Relaxed surfaces of W3B2 (I41/amd)

Miller indices refer to the conventional cell with roughly a = 3.1 Å, c = 23.2 Å. A slab's termination, or an adsorbate's site, needn't be the most stable one. Unless it was free, the lattice is the bulk crystal's, which may come from another functional.

A (112) slab (16 B and 24 W atoms), relaxed in r2SCAN:
40
Lattice="4.4195 0 0 0 11.9572 0 0 0 22.1507" pbc="T T F"
B 3.326 2.875 7.396
B 4.409 8.853 7.396
B 4.384 1.492 7.614
B 3.35 7.47 7.614
W 1.103 3.513 7.696
W 2.211 9.492 7.696
W 3.33 5.158 7.849
W 4.404 11.136 7.849
W 2.182 0.912 8.131
W 1.133 6.891 8.131
B 1.118 2.382 9.606
B 2.197 8.36 9.606
W 3.338 3.114 9.732
W 4.396 9.093 9.732
W 1.122 4.747 9.979
W 2.193 10.725 9.979
W 4.398 0.43 10.251
W 3.337 6.408 10.251
B 2.209 1.157 10.383
B 1.105 7.136 10.383
B 3.315 1.963 11.768
B 4.419 7.942 11.768
W 1.127 2.69 11.9
W 2.188 8.669 11.9
W 3.332 4.352 12.172
W 4.403 10.331 12.172
W 2.187 0.006 12.419
W 1.128 5.985 12.419
B 4.407 0.738 12.545
B 3.328 6.717 12.545
W 3.342 2.208 14.02
W 4.392 8.187 14.02
W 1.12 3.941 14.302
W 2.195 9.919 14.302
B 1.14 1.628 14.537
W 3.313 5.585 14.455
B 2.174 7.607 14.537
W 0.002 11.564 14.455
B 2.199 0.245 14.755
B 1.116 6.224 14.755

A (112) slab with H added as an adsorbate (32 B, 1 H and 48 W atoms), relaxed in r2SCAN with the first 40 atoms held:
81
Lattice="8.8391 0 0 0 11.9572 0 0 0 22.1507" pbc="T T F"
B 3.326 2.875 6.146
B 7.745 2.875 6.146
B 4.409 8.853 6.146
B 8.828 8.853 6.146
B 4.384 1.492 6.364
B 8.804 1.492 6.364
W 1.103 3.513 6.446
W 5.523 3.513 6.446
B 3.35 7.47 6.364
B 7.77 7.47 6.364
W 2.211 9.492 6.446
W 6.631 9.492 6.446
W 3.33 5.158 6.599
W 7.749 5.158 6.599
W 4.404 11.136 6.599
W 8.824 11.136 6.599
W 2.182 0.912 6.881
W 6.602 0.912 6.881
W 1.133 6.891 6.881
W 5.552 6.891 6.881
B 1.118 2.382 8.356
B 5.537 2.382 8.356
B 2.197 8.36 8.356
B 6.616 8.36 8.356
W 3.338 3.114 8.482
W 7.757 3.114 8.482
W 4.396 9.093 8.482
W 8.816 9.093 8.482
W 1.122 4.747 8.729
W 5.541 4.747 8.729
W 2.193 10.725 8.729
W 6.612 10.725 8.729
W 4.398 0.43 9.001
W 8.817 0.43 9.001
W 3.337 6.408 9.001
W 7.756 6.408 9.001
B 2.209 1.157 9.133
B 6.629 1.157 9.133
B 1.105 7.136 9.133
B 5.525 7.136 9.133
B 3.319 1.965 10.529
B 7.735 1.96 10.514
B 0 7.939 10.517
B 4.421 7.942 10.515
W 6.609 8.666 10.649
W 1.131 2.684 10.653
W 5.544 2.686 10.651
W 2.188 8.66 10.655
W 3.335 4.356 10.915
W 7.75 4.35 10.921
W 4.401 10.328 10.923
W 8.825 10.331 10.921
W 2.188 0.006 11.169
W 6.607 0.002 11.166
W 1.13 5.975 11.166
W 5.547 5.983 11.166
B 4.41 0.737 11.294
B 8.829 0.737 11.298
B 3.328 6.719 11.304
B 7.747 6.715 11.292
W 3.345 2.202 12.782
W 7.758 2.206 12.762
W 4.397 8.183 12.766
W 8.808 8.184 12.767
W 5.576 3.944 13.044
W 1.114 3.941 13.056
W 2.197 9.914 13.051
W 6.61 9.919 13.053
B 1.125 1.59 13.21
W 3.32 5.572 13.218
W 7.736 5.594 13.205
W 8.833 11.546 13.204
W 4.419 11.569 13.204
B 5.563 1.635 13.3
B 2.178 7.605 13.27
B 6.597 7.612 13.299
B 2.192 0.227 13.508
B 6.618 0.248 13.505
B 1.114 6.236 13.491
B 5.538 6.225 13.504
H 2.774 3.788 14.016

A (112) slab with H added as an adsorbate (32 B, 1 H and 48 W atoms), relaxed in r2SCAN with the first 40 atoms held:
81
Lattice="8.8391 0 0 0 11.9572 0 0 0 22.1507" pbc="T T F"
B 3.326 2.875 6.146
B 7.745 2.875 6.146
B 4.409 8.853 6.146
B 8.828 8.853 6.146
B 4.384 1.492 6.364
B 8.804 1.492 6.364
W 1.103 3.513 6.446
W 5.523 3.513 6.446
B 3.35 7.47 6.364
B 7.77 7.47 6.364
W 2.211 9.492 6.446
W 6.631 9.492 6.446
W 3.33 5.158 6.599
W 7.749 5.158 6.599
W 4.404 11.136 6.599
W 8.824 11.136 6.599
W 2.182 0.912 6.881
W 6.602 0.912 6.881
W 1.133 6.891 6.881
W 5.552 6.891 6.881
B 1.118 2.382 8.356
B 5.537 2.382 8.356
B 2.197 8.36 8.356
B 6.616 8.36 8.356
W 3.338 3.114 8.482
W 7.757 3.114 8.482
W 4.396 9.093 8.482
W 8.816 9.093 8.482
W 1.122 4.747 8.729
W 5.541 4.747 8.729
W 2.193 10.725 8.729
W 6.612 10.725 8.729
W 4.398 0.43 9.001
W 8.817 0.43 9.001
W 3.337 6.408 9.001
W 7.756 6.408 9.001
B 2.209 1.157 9.133
B 6.629 1.157 9.133
B 1.105 7.136 9.133
B 5.525 7.136 9.133
B 3.315 1.959 10.513
B 7.737 1.967 10.53
B 0.001 7.938 10.518
B 4.419 7.94 10.515
W 2.19 8.666 10.649
W 1.127 2.684 10.654
W 5.55 2.684 10.653
W 6.607 8.664 10.653
W 3.332 4.351 10.919
W 7.748 4.357 10.915
W 4.404 10.328 10.922
W 8.82 10.327 10.922
W 2.184 0.002 11.167
W 6.609 0.007 11.169
W 1.128 5.981 11.164
W 5.549 5.982 11.168
B 4.407 0.735 11.295
B 8.828 0.741 11.303
B 3.326 6.715 11.291
B 7.744 6.718 11.306
W 3.34 2.2 12.761
W 7.757 2.212 12.783
W 4.386 8.181 12.766
W 8.818 8.186 12.767
W 5.507 3.942 13.045
W 6.61 9.914 13.05
W 1.132 3.941 13.053
W 2.192 9.915 13.054
B 1.146 1.599 13.23
W 3.306 5.592 13.203
W 7.737 5.568 13.225
B 6.597 7.59 13.244
W 8.838 11.549 13.203
W 4.42 11.56 13.205
B 5.554 1.621 13.271
B 2.178 7.615 13.308
B 2.201 0.234 13.506
B 6.617 0.241 13.508
B 1.12 6.238 13.5
B 5.538 6.214 13.5
H 8.3 3.789 14.024

A (112) slab (32 B and 48 W atoms), relaxed in HSE06+D4 with the first 40 atoms held:
80
Lattice="8.8391 0 0 0 11.9572 0 0 0 22.1507" pbc="T T F"
B 3.326 2.875 6.146
B 7.745 2.875 6.146
B 4.409 8.853 6.146
B 8.828 8.853 6.146
B 4.384 1.492 6.364
B 8.804 1.492 6.364
W 1.103 3.513 6.446
W 5.523 3.513 6.446
B 3.35 7.47 6.364
B 7.77 7.47 6.364
W 2.211 9.492 6.446
W 6.631 9.492 6.446
W 3.33 5.158 6.599
W 7.749 5.158 6.599
W 4.404 11.136 6.599
W 8.824 11.136 6.599
W 2.182 0.912 6.881
W 6.602 0.912 6.881
W 1.133 6.891 6.881
W 5.552 6.891 6.881
B 1.118 2.382 8.356
B 5.537 2.382 8.356
B 2.197 8.36 8.356
B 6.616 8.36 8.356
W 3.338 3.114 8.482
W 7.757 3.114 8.482
W 4.396 9.093 8.482
W 8.816 9.093 8.482
W 1.122 4.747 8.729
W 5.541 4.747 8.729
W 2.193 10.725 8.729
W 6.612 10.725 8.729
W 4.398 0.43 9.001
W 8.817 0.43 9.001
W 3.337 6.408 9.001
W 7.756 6.408 9.001
B 2.209 1.157 9.133
B 6.629 1.157 9.133
B 1.105 7.136 9.133
B 5.525 7.136 9.133
B 3.319 1.962 10.495
B 7.738 1.962 10.495
B 4.415 7.94 10.495
B 8.835 7.94 10.495
W 1.131 2.678 10.631
W 5.55 2.678 10.631
W 2.184 8.657 10.631
W 6.603 8.657 10.631
W 3.328 4.346 10.89
W 7.748 4.346 10.89
W 4.406 10.325 10.89
W 8.826 10.325 10.89
W 2.188 0.001 11.129
W 6.607 0.001 11.129
W 1.127 5.979 11.129
W 5.547 5.979 11.129
B 4.408 0.731 11.268
B 8.828 0.731 11.268
B 3.326 6.71 11.268
B 7.746 6.71 11.268
W 3.344 2.199 12.726
W 7.764 2.199 12.726
W 4.39 8.178 12.726
W 8.809 8.178 12.726
W 1.119 3.936 12.991
W 5.539 3.936 12.991
W 2.195 9.915 12.991
W 6.615 9.915 12.991
B 1.143 1.619 13.196
B 5.563 1.619 13.196
W 3.313 5.577 13.155
W 7.733 5.577 13.155
B 2.171 7.597 13.196
B 6.591 7.597 13.196
W 0.002 11.555 13.155
W 4.421 11.555 13.155
B 2.201 0.232 13.444
B 6.621 0.232 13.444
B 1.113 6.211 13.444
B 5.533 6.211 13.444

A (112) slab with H added as an adsorbate (32 B, 1 H and 48 W atoms), relaxed in HSE06+D4 with the first 40 atoms held:
81
Lattice="8.8391 0 0 0 11.9572 0 0 0 22.1507" pbc="T T F"
B 3.326 2.875 6.146
B 7.745 2.875 6.146
B 4.409 8.853 6.146
B 8.828 8.853 6.146
B 4.384 1.492 6.364
B 8.804 1.492 6.364
W 1.103 3.513 6.446
W 5.523 3.513 6.446
B 3.35 7.47 6.364
B 7.77 7.47 6.364
W 2.211 9.492 6.446
W 6.631 9.492 6.446
W 3.33 5.158 6.599
W 7.749 5.158 6.599
W 4.404 11.136 6.599
W 8.824 11.136 6.599
W 2.182 0.912 6.881
W 6.602 0.912 6.881
W 1.133 6.891 6.881
W 5.552 6.891 6.881
B 1.118 2.382 8.356
B 5.537 2.382 8.356
B 2.197 8.36 8.356
B 6.616 8.36 8.356
W 3.338 3.114 8.482
W 7.757 3.114 8.482
W 4.396 9.093 8.482
W 8.816 9.093 8.482
W 1.122 4.747 8.729
W 5.541 4.747 8.729
W 2.193 10.725 8.729
W 6.612 10.725 8.729
W 4.398 0.43 9.001
W 8.817 0.43 9.001
W 3.337 6.408 9.001
W 7.756 6.408 9.001
B 2.209 1.157 9.133
B 6.629 1.157 9.133
B 1.105 7.136 9.133
B 5.525 7.136 9.133
B 3.323 1.964 10.506
B 7.738 1.959 10.491
B 4.416 7.942 10.491
B 8.835 7.939 10.494
W 1.135 2.673 10.631
W 5.547 2.676 10.632
W 2.184 8.648 10.633
W 6.604 8.655 10.627
W 7.747 4.346 10.888
W 3.333 4.353 10.883
W 4.404 10.324 10.891
W 8.827 10.328 10.889
W 2.19 0.002 11.129
W 6.609 0 11.127
W 1.127 5.972 11.127
W 5.545 5.982 11.127
B 4.413 0.729 11.263
B 8.831 0.73 11.269
B 3.326 6.712 11.275
B 7.745 6.708 11.264
W 3.346 2.189 12.738
W 7.763 2.2 12.719
W 4.394 8.175 12.723
W 8.805 8.174 12.724
W 1.112 3.934 12.994
W 5.569 3.938 12.98
W 2.2 9.907 12.988
W 6.613 9.911 12.991
B 1.127 1.577 13.126
B 5.567 1.623 13.202
W 3.318 5.563 13.166
W 7.735 5.582 13.155
B 2.175 7.596 13.177
B 6.595 7.599 13.209
W 8.835 11.537 13.153
W 4.42 11.559 13.153
B 2.195 0.212 13.448
B 6.621 0.232 13.445
B 1.11 6.224 13.432
B 5.536 6.211 13.443
H 2.779 3.77 13.938
